Relaxed structures: Fm-3m Cu(100) on P-3m1 CaCd2Sb2(0001)

15 cells of Cu(100) on 5 of CaCd2Sb2(0001), with [01-2] along [1-100]; the film is strained by +1.2% and −2.6% in the plane and +1.0% along its normal. The learned potential PET-MAD placed the film on the substrate, for up to three pairs of terminations. DFT then relaxed up to 6 Å on each side of the interface, with the rest of the substrate held and the rest of the film rigid, and the same atoms of each slab alone.

The interface (Ca15Cd30Cu105Sb30), relaxed in r2SCAN+rVV10:
180
Lattice="0 8.0813 0 -11.6644 -4.0407 0 0 0 46.08" pbc="T T F"
Cd -9.334 -2.693 6.621
Cd -7.001 1.348 6.621
Cd -2.335 1.348 6.621
Cd -4.668 5.389 6.621
Cd -0.002 5.389 6.621
Sb -7.001 -1.343 7.164
Sb -9.334 2.697 7.164
Sb -4.668 2.697 7.164
Sb -0.002 2.697 7.164
Sb -2.335 6.738 7.164
Ca -9.331 0 9.129
Ca -4.665 0 9.129
Ca 0.001 0 9.129
Ca -6.998 4.041 9.129
Ca -2.332 4.041 9.129
Sb -9.331 -2.694 10.899
Sb -6.999 1.347 10.899
Sb -2.333 1.347 10.899
Sb -4.666 5.388 10.899
Sb 0 5.388 10.899
Cd -6.999 -1.347 11.914
Cd -9.331 2.694 11.914
Cd -4.666 2.694 11.914
Cd 0 2.694 11.914
Cd -2.333 6.734 11.914
Cd -9.331 -2.694 13.877
Cd -6.999 1.347 13.877
Cd -2.333 1.347 13.877
Cd -4.666 5.388 13.877
Cd 0 5.388 13.877
Sb -6.999 -1.347 14.892
Sb -9.331 2.694 14.892
Sb -4.666 2.694 14.892
Sb 0 2.694 14.892
Sb -2.333 6.734 14.892
Ca -9.331 0 16.685
Ca -4.666 0 16.685
Ca 0 0 16.685
Ca -6.999 4.041 16.685
Ca -2.333 4.041 16.685
Sb -9.331 -2.694 18.478
Sb -6.999 1.347 18.478
Sb -2.333 1.347 18.478
Sb -4.666 5.388 18.478
Sb 0 5.388 18.478
Cd -6.999 -1.347 19.493
Cd -9.331 2.694 19.493
Cd -4.666 2.694 19.493
Cd 0 2.694 19.493
Cd -2.333 6.734 19.493
Cd -9.331 -2.694 21.456
Cd -6.999 1.347 21.456
Cd -2.333 1.347 21.456
Cd -4.666 5.388 21.456
Cd 0 5.388 21.456
Sb -6.986 -1.348 22.432
Sb -9.333 2.734 22.417
Sb -4.604 2.659 22.487
Sb -0.013 2.707 22.468
Sb -2.377 6.708 22.486
Ca -9.287 0.227 24.172
Ca -6.816 3.921 24.201
Ca -0.179 7.977 24.248
Ca -4.75 -0.084 24.313
Ca -2.258 4.059 24.421
Sb -9.345 -2.685 25.079
Sb -7.04 1.254 26.343
Sb -4.812 5.272 26.314
Sb -1.817 1.511 26.53
Sb -11.529 1.571 26.483
Cd -4.469 2.404 26.749
Cd -7.452 -1.645 26.814
Cd -2.485 6.812 26.775
Cd -10.717 -1.17 26.913
Cd -9.049 3.338 26.864
Cu -9.647 -2.797 28.825
Cu -3.382 0.515 28.785
Cu -5.739 1.288 28.839
Cu -2.65 2.919 28.838
Cu -4.114 6.138 28.826
Cu -8.774 -0.397 28.903
Cu -1.082 -0.353 28.89
Cu -11.129 0.422 28.917
Cu -8.048 2.042 28.876
Cu -0.385 2.004 28.921
Cu -10.468 2.814 28.919
Cu -4.976 3.809 28.898
Cu -7.316 4.547 28.898
Cu -1.75 5.295 28.876
Cu -6.421 -1.141 29.049
Cu -10.403 -1.193 30.637
Cu -4.182 2.113 30.619
Cu -8.858 3.669 30.628
Cu -2.605 6.925 30.64
Cu -11.19 -3.607 30.672
Cu -8.059 -1.977 30.7
Cu -4.88 -0.295 30.655
Cu -7.255 0.491 30.706
Cu -9.591 1.235 30.695
Cu -1.874 1.254 30.716
Cu -6.504 2.918 30.666
Cu -1.077 3.67 30.674
Cu -3.358 4.516 30.654
Cu -5.691 5.324 30.721
Cu -0.278 6.095 30.721
Cu -9.617 -2.784 32.462
Cu -6.478 -1.138 32.477
Cu -8.832 -0.364 32.484
Cu -1.062 -0.36 32.492
Cu -11.164 0.439 32.475
Cu -3.393 0.466 32.488
Cu -5.707 1.29 32.477
Cu -8.049 2.086 32.483
Cu -0.28 2.072 32.48
Cu -10.378 2.878 32.488
Cu -2.622 2.885 32.484
Cu -4.931 3.701 32.481
Cu -7.285 4.497 32.479
Cu -1.834 5.305 32.491
Cu -4.146 6.13 32.479
Cu -11.162 -3.581 34.281
Cu -8.051 -1.965 34.281
Cu -10.384 -1.157 34.281
Cu -4.941 -0.348 34.281
Cu -7.274 0.46 34.281
Cu -9.607 1.268 34.281
Cu -1.83 1.268 34.281
Cu -4.163 2.076 34.281
Cu -6.496 2.884 34.281
Cu -8.829 3.692 34.281
Cu -1.053 3.692 34.281
Cu -3.385 4.5 34.281
Cu -5.718 5.309 34.281
Cu -0.275 6.117 34.281
Cu -2.608 6.925 34.281
Cu -9.607 -2.773 36.052
Cu -6.496 -1.157 36.052
Cu -8.829 -0.349 36.052
Cu -1.053 -0.348 36.052
Cu -11.162 0.46 36.052
Cu -3.386 0.46 36.052
Cu -5.719 1.268 36.052
Cu -8.052 2.076 36.052
Cu -0.275 2.076 36.052
Cu -10.384 2.884 36.052
Cu -2.608 2.884 36.052
Cu -4.941 3.692 36.052
Cu -7.274 4.5 36.052
Cu -1.83 5.308 36.052
Cu -4.163 6.117 36.052
Cu -11.163 -3.584 37.845
Cu -8.052 -1.967 37.845
Cu -10.385 -1.159 37.845
Cu -4.942 -0.351 37.845
Cu -7.275 0.457 37.845
Cu -9.608 1.265 37.845
Cu -1.831 1.265 37.845
Cu -4.164 2.073 37.845
Cu -6.497 2.881 37.845
Cu -8.83 3.69 37.845
Cu -1.054 3.69 37.845
Cu -3.387 4.498 37.845
Cu -5.719 5.306 37.845
Cu -0.276 6.114 37.845
Cu -2.609 6.922 37.845
Cu -9.607 -2.776 39.58
Cu -6.496 -1.16 39.58
Cu -8.829 -0.352 39.58
Cu -1.053 -0.352 39.58
Cu -11.162 0.456 39.58
Cu -3.385 0.456 39.58
Cu -5.718 1.264 39.58
Cu -8.051 2.072 39.58
Cu -0.275 2.072 39.58
Cu -10.384 2.881 39.58
Cu -2.608 2.881 39.58
Cu -4.941 3.689 39.58
Cu -7.274 4.497 39.58
Cu -1.83 5.305 39.58
Cu -4.163 6.113 39.58

The strained slab of Fm-3m Cu(100) alone (Cu105), relaxed in r2SCAN+rVV10:
105
Lattice="0 8.0813 0 -11.6644 -4.0407 0 0 0 24" pbc="T T F"
Cu -9.59 -2.767 6.632
Cu -6.478 -1.151 6.633
Cu -8.811 -0.343 6.632
Cu -1.035 -0.344 6.633
Cu -11.144 0.465 6.632
Cu -3.367 0.466 6.633
Cu -5.7 1.274 6.633
Cu -8.034 2.081 6.633
Cu -0.259 2.081 6.632
Cu -10.366 2.89 6.633
Cu -2.591 2.89 6.633
Cu -4.924 3.699 6.633
Cu -7.257 4.506 6.633
Cu -1.813 5.313 6.633
Cu -4.145 6.123 6.633
Cu -11.145 -3.575 8.386
Cu -8.034 -1.959 8.386
Cu -10.367 -1.151 8.386
Cu -4.923 -0.342 8.386
Cu -7.256 0.465 8.386
Cu -9.589 1.273 8.386
Cu -1.813 1.274 8.387
Cu -4.146 2.082 8.387
Cu -6.479 2.89 8.386
Cu -8.812 3.698 8.386
Cu -1.036 3.698 8.387
Cu -3.368 4.507 8.387
Cu -5.701 5.315 8.386
Cu -0.257 6.122 8.386
Cu -2.59 6.931 8.387
Cu -9.589 -2.767 10.198
Cu -6.479 -1.15 10.198
Cu -8.812 -0.343 10.198
Cu -1.035 -0.342 10.198
Cu -11.144 0.466 10.198
Cu -3.368 0.466 10.198
Cu -5.701 1.274 10.198
Cu -8.034 2.082 10.198
Cu -0.258 2.082 10.198
Cu -10.367 2.89 10.198
Cu -2.591 2.89 10.198
Cu -4.923 3.698 10.198
Cu -7.256 4.507 10.198
Cu -1.813 5.315 10.198
Cu -4.146 6.123 10.198
Cu -11.144 -3.575 12.002
Cu -8.034 -1.958 12.002
Cu -10.367 -1.15 12.002
Cu -4.923 -0.342 12.002
Cu -7.256 0.466 12.002
Cu -9.589 1.274 12.002
Cu -1.813 1.274 12.002
Cu -4.146 2.082 12.002
Cu -6.479 2.89 12.002
Cu -8.812 3.699 12.002
Cu -1.035 3.699 12.002
Cu -3.368 4.507 12.002
Cu -5.701 5.315 12.002
Cu -0.258 6.123 12.002
Cu -2.591 6.931 12.002
Cu -9.589 -2.767 13.774
Cu -6.479 -1.15 13.774
Cu -8.812 -0.342 13.774
Cu -1.035 -0.342 13.774
Cu -11.145 0.466 13.774
Cu -3.368 0.466 13.774
Cu -5.701 1.274 13.774
Cu -8.034 2.082 13.774
Cu -0.258 2.082 13.774
Cu -10.367 2.89 13.774
Cu -2.591 2.89 13.774
Cu -4.924 3.698 13.774
Cu -7.256 4.506 13.774
Cu -1.813 5.315 13.774
Cu -4.146 6.123 13.774
Cu -11.145 -3.577 15.566
Cu -8.035 -1.961 15.566
Cu -10.368 -1.153 15.566
Cu -4.924 -0.345 15.566
Cu -7.257 0.463 15.566
Cu -9.59 1.271 15.566
Cu -1.814 1.271 15.566
Cu -4.147 2.079 15.566
Cu -6.48 2.888 15.566
Cu -8.813 3.696 15.566
Cu -1.036 3.696 15.566
Cu -3.369 4.504 15.566
Cu -5.702 5.312 15.566
Cu -0.259 6.12 15.566
Cu -2.591 6.928 15.566
Cu -9.589 -2.77 17.302
Cu -6.479 -1.154 17.302
Cu -8.812 -0.346 17.302
Cu -1.035 -0.346 17.302
Cu -11.144 0.462 17.302
Cu -3.368 0.462 17.302
Cu -5.701 1.27 17.302
Cu -8.034 2.079 17.302
Cu -0.258 2.079 17.302
Cu -10.367 2.887 17.302
Cu -2.59 2.887 17.302
Cu -4.923 3.695 17.302
Cu -7.256 4.503 17.302
Cu -1.813 5.311 17.302
Cu -4.146 6.119 17.302
